Relaxed structures: I-42d CuAlS2(101) on I4/mmm Cs2HgO2(110)

3 cells of CuAlS2(101) on 2 of Cs2HgO2(110), with [11-1] along [1-10]; the film is strained by +1.0% and −4.0% in the plane and +1.3% along its normal. The learned potential PET-MAD placed the film on the substrate, for up to three pairs of terminations. DFT then relaxed up to 6 Å on each side of the interface, with the rest of the substrate held and the rest of the film rigid, and the same atoms of each slab alone.

The interface (24 Al, 24 Cs, 24 Cu, 12 Hg, 24 O and 48 S atoms), relaxed in r2SCAN+rVV10:
156
Lattice="6.1627 0 0 0 14.5792 0 0 0 50.4" pbc="T T F"
Cs 6.155 2.45 6.982
Cs 3.076 4.85 6.989
Cs 3.074 9.739 6.982
Cs 6.158 12.139 6.989
Hg 3.07 0.005 7.094
O 3.066 1.974 7.111
O 6.154 5.328 7.114
Hg 6.152 7.295 7.094
O 6.147 9.263 7.111
O 3.073 12.618 7.114
Hg 6.158 0.004 10.045
O 6.148 1.971 10.028
O 3.08 5.328 10.038
Hg 3.077 7.294 10.045
O 3.067 9.261 10.028
O 6.161 12.617 10.038
Cs 3.076 2.412 10.133
Cs 6.161 4.885 10.13
Cs 6.158 9.702 10.133
Cs 3.079 12.175 10.13
Hg 3.081 0 13.21
O 3.081 1.983 13.21
Cs 0 2.397 13.21
Cs 3.081 4.893 13.21
O 0 5.306 13.21
Hg 0 7.29 13.21
O 0 9.273 13.21
Cs 3.081 9.687 13.21
Cs 0 12.182 13.21
O 3.081 12.596 13.21
Hg 0 0 16.291
O 0 1.983 16.291
Cs 3.081 2.397 16.291
Cs 0 4.893 16.291
O 3.081 5.306 16.291
Hg 3.081 7.29 16.291
O 3.081 9.273 16.291
Cs 0 9.687 16.291
Cs 3.081 12.182 16.291
O 0 12.596 16.291
Cs 0.002 2.477 19.345
Cs 3.068 4.879 19.329
Cs 0.05 12.214 19.328
Hg 3.105 0.005 19.393
O 3.092 1.963 19.354
O 6.14 5.452 19.447
Cs 3.079 9.623 19.363
O 3.114 12.611 19.427
Hg 6.151 7.414 19.532
O 6.161 9.391 19.581
O 0.092 1.663 22.014
O 3.011 5.144 22.236
Hg 3.051 7.114 22.268
O 3.089 9.087 22.293
Cs 3.495 11.867 22.339
Cs 2.998 2.344 22.486
Cs 6.108 4.795 22.589
Cs 0.127 9.358 23.002
Hg 5.942 0.129 23.149
O 5.449 13.085 24.224
S 2.113 12.066 25.249
S 4.343 7.208 25.308
S 0.139 2.436 25.363
Al 0.007 12.563 25.695
S 3.178 0.828 26.192
S 1.217 5.704 26.253
S 5.196 10.615 26.32
Al 2.53 7.458 26.456
Al 4.522 2.503 26.584
Al 3.149 11.155 26.937
Al 1.161 1.307 26.993
Al 5.361 6.228 27.01
S 0.09 13.987 27.533
S 2.056 9.239 27.625
S 4.178 4.377 27.677
Cu 4.137 14.562 28.117
Cu 2.001 4.796 28.218
Cu 6.046 9.695 28.204
S 1.139 2.741 28.775
S 5.226 7.622 28.789
S 3.158 12.525 28.767
Cu 3.072 8.162 29.347
Cu 5.16 3.255 29.39
Cu 1.023 13.022 29.383
S 4.138 1.302 30.008
S 2.081 6.188 30.026
S 0.032 11.05 30.028
Al 2.04 1.801 30.602
Al 6.141 6.675 30.601
Al 4.083 11.548 30.56
S 5.152 4.732 31.183
S 3.097 9.592 31.183
S 1.043 14.452 31.183
Al 5.106 0.328 31.799
Al 3.052 5.187 31.799
Al 0.998 10.047 31.799
S 2.056 3.241 32.332
S 0.002 8.101 32.332
S 4.111 12.961 32.332
Cu 6.1 3.739 33.014
Cu 4.046 8.599 33.014
Cu 1.992 13.459 33.014
S 5.114 1.748 33.557
S 3.06 6.607 33.557
S 1.006 11.467 33.557
Cu 2.997 2.297 34.195
Cu 0.942 7.157 34.195
Cu 5.051 12.017 34.195
S 2.036 0.308 34.791
S 6.144 5.167 34.791
S 4.09 10.027 34.791
Al 6.103 0.822 35.357
Al 4.048 5.681 35.357
Al 1.994 10.541 35.357
S 3.063 3.744 35.955
S 1.009 8.604 35.955
S 5.117 13.463 35.955
Al 0.964 4.199 36.571
Al 5.072 9.059 36.571
Al 3.018 13.919 36.571
S 6.131 2.253 37.104
S 4.077 7.113 37.104
S 2.022 11.973 37.104
Cu 4.012 2.751 37.786
Cu 1.958 7.611 37.786
Cu 6.066 12.471 37.786
S 3.026 0.759 38.329
S 0.972 5.619 38.329
S 5.08 10.479 38.329
Cu 0.899 1.294 38.964
Cu 5.007 6.154 38.964
Cu 2.953 11.014 38.964
S 4.038 4.17 39.56
S 1.983 9.03 39.56
S 6.092 13.89 39.56
Al 1.936 4.662 40.12
Al 6.044 9.521 40.12
Al 3.99 14.381 40.12
S 0.873 2.752 40.713
S 4.981 7.612 40.713
S 2.927 12.472 40.713
Al 4.961 3.275 41.452
Al 2.907 8.135 41.452
Al 0.852 12.995 41.452
S 3.827 1.311 41.81
S 1.773 6.171 41.81
S 5.881 11.031 41.81
Cu 1.594 1.216 42.18
Cu 5.702 6.076 42.18
Cu 3.648 10.935 42.18
Cu 5.431 0.357 42.8
Cu 3.377 5.216 42.8
Cu 1.323 10.076 42.8
S 5.169 4.299 43.415
S 3.114 9.158 43.415
S 1.06 14.018 43.415

The strained slab of I-42d CuAlS2(101) alone (24 Al, 24 Cu and 48 S atoms), relaxed in r2SCAN+rVV10:
96
Lattice="6.1627 0 0 0 14.5792 0 0 0 32" pbc="T T F"
S 0.144 2.362 6.902
S 4.254 7.223 6.902
S 2.198 12.082 6.902
S 3.188 0.812 7.926
S 1.134 5.672 7.926
S 5.242 10.531 7.926
Al 4.49 2.565 8.023
Al 2.436 7.425 8.023
Al 0.382 12.284 8.023
Al 1.155 1.376 8.595
Al 5.264 6.236 8.595
Al 3.209 11.095 8.595
S 4.158 4.34 9.287
S 2.103 9.2 9.287
S 0.049 14.059 9.287
Cu 1.989 4.793 9.856
Cu 6.097 9.652 9.856
Cu 4.043 14.512 9.856
S 1.106 2.74 10.427
S 5.214 7.599 10.427
S 3.16 12.459 10.427
Cu 5.135 3.267 11.043
Cu 3.081 8.126 11.042
Cu 1.026 12.986 11.042
S 4.126 1.301 11.684
S 2.072 6.161 11.684
S 0.018 11.02 11.684
Al 2.018 1.788 12.243
Al 6.126 6.648 12.243
Al 4.072 11.508 12.243
S 5.136 4.706 12.843
S 3.081 9.566 12.843
S 1.027 14.426 12.843
Al 5.091 0.302 13.459
Al 3.036 5.162 13.459
Al 0.982 10.021 13.459
S 2.041 3.216 13.992
S 6.149 8.075 13.992
S 4.095 12.935 13.992
Cu 6.084 3.714 14.674
Cu 4.03 8.573 14.674
Cu 1.976 13.433 14.674
S 5.098 1.722 15.217
S 3.044 6.581 15.217
S 0.99 11.441 15.217
Cu 2.981 2.272 15.855
Cu 0.926 7.131 15.855
Cu 5.035 11.991 15.855
S 2.02 0.282 16.45
S 6.129 5.141 16.45
S 4.074 10.001 16.45
Al 6.087 0.796 17.017
Al 4.033 5.656 17.017
Al 1.978 10.515 17.017
S 3.047 3.718 17.615
S 0.993 8.578 17.615
S 5.102 13.438 17.615
Al 0.948 4.174 18.231
Al 5.057 9.033 18.231
Al 3.002 13.893 18.231
S 6.115 2.228 18.764
S 4.061 7.087 18.764
S 2.006 11.947 18.764
Cu 3.996 2.725 19.446
Cu 1.942 7.585 19.446
Cu 6.05 12.445 19.446
S 3.01 0.734 19.989
S 0.956 5.593 19.989
S 5.064 10.453 19.989
Cu 0.883 1.269 20.624
Cu 4.991 6.128 20.624
Cu 2.937 10.988 20.624
S 4.022 4.145 21.22
S 1.968 9.004 21.22
S 6.076 13.864 21.22
Al 1.92 4.636 21.78
Al 6.029 9.496 21.78
Al 3.974 14.355 21.78
S 0.857 2.727 22.373
S 4.965 7.586 22.373
S 2.911 12.446 22.373
Al 4.945 3.249 23.111
Al 2.891 8.109 23.111
Al 0.836 12.969 23.111
S 3.811 1.285 23.47
S 1.757 6.145 23.47
S 5.865 11.005 23.47
Cu 1.578 1.19 23.84
Cu 5.687 6.05 23.84
Cu 3.632 10.909 23.84
Cu 5.415 0.331 24.46
Cu 3.361 5.191 24.46
Cu 1.307 10.05 24.46
S 5.153 4.273 25.075
S 3.099 9.133 25.075
S 1.044 13.992 25.075

The interface (24 Al, 24 Cs, 24 Cu, 12 Hg, 24 O and 48 S atoms), relaxed in r2SCAN+rVV10:
156
Lattice="6.1627 0 0 0 14.5792 0 0 0 50.4" pbc="T T F"
Cs 6.155 2.45 7.12
Cs 3.076 4.85 7.126
Cs 3.074 9.739 7.12
Cs 6.158 12.139 7.126
Hg 3.07 0.005 7.231
O 3.066 1.974 7.248
Hg 6.152 7.295 7.231
O 6.147 9.263 7.248
O 6.154 5.328 7.251
O 3.073 12.618 7.251
Hg 6.158 0.004 10.182
O 6.148 1.971 10.165
O 3.08 5.328 10.175
Hg 3.077 7.294 10.182
O 3.067 9.261 10.165
O 6.161 12.617 10.175
Cs 3.076 2.412 10.27
Cs 6.161 4.885 10.268
Cs 6.158 9.702 10.27
Cs 3.079 12.175 10.268
Hg 3.081 0 13.347
O 3.081 1.983 13.347
Cs 0 2.397 13.347
Cs 3.081 4.893 13.347
O 0 5.306 13.347
Hg 0 7.29 13.347
O 0 9.273 13.347
Cs 3.081 9.687 13.347
Cs 0 12.182 13.347
O 3.081 12.596 13.347
Hg 0 0 16.428
O 0 1.983 16.428
Cs 3.081 2.397 16.428
Cs 0 4.893 16.428
O 3.081 5.306 16.428
Hg 3.081 7.29 16.428
O 3.081 9.273 16.428
Cs 0 9.687 16.428
Cs 3.081 12.182 16.428
O 0 12.596 16.428
Cs 0.004 12.028 19.289
O 3.123 12.548 19.431
O 3.071 1.91 19.504
Cs 6.16 2.353 19.531
Hg 3.094 14.511 19.457
O 6.131 9.099 19.593
Cs 3.052 9.661 19.599
Cs 3.101 4.917 19.728
Hg 0.003 7.138 19.699
O 0.035 5.171 19.773
O 0.182 12.597 21.943
Hg 0.018 14.472 22.397
Cs 3.038 2.159 22.495
Cs 5.968 9.943 22.632
Cs 3.057 12.393 22.635
O 3.161 5.665 22.986
O 5.973 1.76 23.103
Hg 3.052 7.653 23.1
Cs 0.065 4.826 23.306
O 2.974 9.639 23.311
Cu 5.685 0.864 24.829
Cu 3.305 5.446 24.913
Cu 2.198 9.948 25.064
S 0.697 8.153 25.308
S 5.003 13.319 25.288
S 2.791 3.35 25.454
Cu 5.003 8.654 26.438
S 1.833 11.639 26.507
Cu 3.134 13.485 26.484
S 3.73 6.818 26.628
S 5.849 2.038 26.741
Cu 1.024 3.814 26.691
Al 5.87 12.324 27.053
Al 1.628 7.457 27.166
Al 3.728 2.559 27.264
S 4.861 10.392 27.776
S 2.763 0.593 27.871
S 0.646 5.558 27.924
Al 2.74 10.752 28.402
Al 0.648 0.981 28.476
Al 4.679 5.899 28.474
S 3.744 3.946 29.047
S 1.75 8.818 28.974
S 5.87 13.589 28.952
Cu 1.597 4.4 29.644
Cu 5.768 9.304 29.597
Cu 3.741 14.099 29.643
S 0.635 2.411 30.223
S 4.756 7.328 30.219
S 2.707 12.134 30.196
Cu 4.669 2.951 30.846
Cu 2.614 7.811 30.846
Cu 0.56 12.671 30.846
S 3.708 0.961 31.441
S 1.654 5.821 31.441
S 5.762 10.681 31.441
Al 1.612 1.476 32.008
Al 5.721 6.335 32.008
Al 3.666 11.195 32.008
S 4.735 4.398 32.606
S 2.681 9.258 32.606
S 0.627 14.117 32.606
Al 2.636 4.853 33.222
Al 0.582 9.713 33.222
Al 4.69 14.573 33.222
S 1.64 2.907 33.755
S 5.749 7.767 33.755
S 3.694 12.627 33.755
Cu 5.684 3.405 34.437
Cu 3.63 8.265 34.437
Cu 1.575 13.125 34.437
S 4.698 1.413 34.98
S 2.644 6.273 34.98
S 0.589 11.133 34.98
Cu 2.58 1.963 35.618
Cu 0.526 6.823 35.618
Cu 4.635 11.683 35.618
S 5.728 4.833 36.213
S 3.674 9.693 36.213
S 1.62 14.553 36.213
Al 5.687 0.488 36.78
Al 3.632 5.347 36.78
Al 1.578 10.207 36.78
S 2.647 3.41 37.378
S 0.593 8.27 37.378
S 4.701 13.129 37.378
Al 0.548 3.865 37.994
Al 4.656 8.725 37.994
Al 2.602 13.585 37.994
S 5.692 1.928 38.516
S 3.637 6.788 38.516
S 1.583 11.648 38.516
Cu 3.573 2.345 39.264
Cu 1.519 7.205 39.264
Cu 5.628 12.065 39.264
S 2.519 0.395 39.761
S 0.465 5.255 39.761
S 4.573 10.115 39.761
Cu 0.394 1.098 40.463
Cu 4.502 5.957 40.463
Cu 2.448 10.817 40.463
S 3.528 3.918 40.897
S 1.474 8.778 40.897
S 5.582 13.638 40.897
Al 1.401 4.309 41.618
Al 5.509 9.168 41.618
Al 3.455 14.028 41.618
Al 4.55 2.365 42.084
Al 2.496 7.225 42.084
Al 0.441 12.084 42.084
S 0.548 2.376 42.328
S 4.656 7.236 42.328
S 2.602 12.095 42.328
S 3.502 0.903 43.262
S 1.448 5.763 43.262
S 5.556 10.623 43.262

The strained slab of I-42d CuAlS2(101) alone (24 Al, 24 Cu and 48 S atoms), relaxed in r2SCAN+rVV10:
96
Lattice="6.1627 0 0 0 14.5792 0 0 0 32" pbc="T T F"
S 2.851 3.154 6.941
S 0.796 8.014 6.941
S 4.905 12.874 6.941
Cu 5.474 0.25 7.512
Cu 3.42 5.109 7.512
Cu 1.365 9.969 7.512
Cu 1.162 3.876 8.19
Cu 5.27 8.736 8.19
Cu 3.216 13.595 8.19
S 5.88 2.099 8.509
S 3.826 6.959 8.509
S 1.772 11.819 8.509
Al 3.693 2.572 8.913
Al 1.639 7.431 8.913
Al 5.747 12.291 8.913
S 2.746 0.618 9.639
S 0.692 5.477 9.639
S 4.801 10.337 9.639
Al 0.625 0.995 10.267
Al 4.734 5.854 10.267
Al 2.679 10.714 10.267
S 3.754 3.901 10.776
S 1.7 8.761 10.776
S 5.809 13.621 10.776
Cu 1.628 4.399 11.435
Cu 5.737 9.259 11.435
Cu 3.683 14.119 11.435
S 0.63 2.417 12.016
S 4.738 7.277 12.016
S 2.684 12.136 12.016
Cu 4.646 2.938 12.643
Cu 2.592 7.797 12.643
Cu 0.538 12.657 12.643
S 3.686 0.947 13.239
S 1.631 5.807 13.239
S 5.74 10.667 13.239
Al 1.59 1.462 13.806
Al 5.698 6.322 13.806
Al 3.644 11.181 13.806
S 4.713 4.384 14.403
S 2.659 9.244 14.403
S 0.605 14.103 14.403
Al 2.614 4.839 15.019
Al 0.559 9.699 15.019
Al 4.668 14.559 15.019
S 1.618 2.893 15.552
S 5.726 7.753 15.552
S 3.672 12.613 15.552
Cu 5.662 3.391 16.235
Cu 3.607 8.251 16.235
Cu 1.553 13.111 16.235
S 4.676 1.399 16.777
S 2.621 6.259 16.777
S 0.567 11.119 16.777
Cu 2.558 1.949 17.416
Cu 0.504 6.809 17.416
Cu 4.612 11.669 17.416
S 5.706 4.819 18.011
S 3.652 9.679 18.011
S 1.598 14.539 18.011
Al 5.664 0.474 18.578
Al 3.61 5.333 18.578
Al 1.556 10.193 18.578
S 2.625 3.396 19.175
S 0.571 8.256 19.175
S 4.679 13.115 19.175
Al 0.525 3.851 19.791
Al 4.634 8.711 19.791
Al 2.58 13.571 19.791
S 5.669 1.914 20.314
S 3.615 6.774 20.314
S 1.561 11.633 20.314
Cu 3.551 2.332 21.061
Cu 1.497 7.191 21.061
Cu 5.605 12.051 21.061
S 2.497 0.381 21.558
S 0.443 5.241 21.558
S 4.551 10.101 21.558
Cu 0.372 1.084 22.261
Cu 4.48 5.943 22.261
Cu 2.426 10.803 22.261
S 3.506 3.904 22.694
S 1.451 8.764 22.694
S 5.56 13.624 22.694
Al 1.379 4.295 23.415
Al 5.487 9.154 23.415
Al 3.433 14.014 23.415
Al 4.528 2.351 23.881
Al 2.473 7.211 23.881
Al 0.419 12.07 23.881
S 0.525 2.362 24.126
S 4.634 7.221 24.126
S 2.58 12.081 24.126
S 3.479 0.889 25.059
S 1.425 5.749 25.059
S 5.534 10.609 25.059
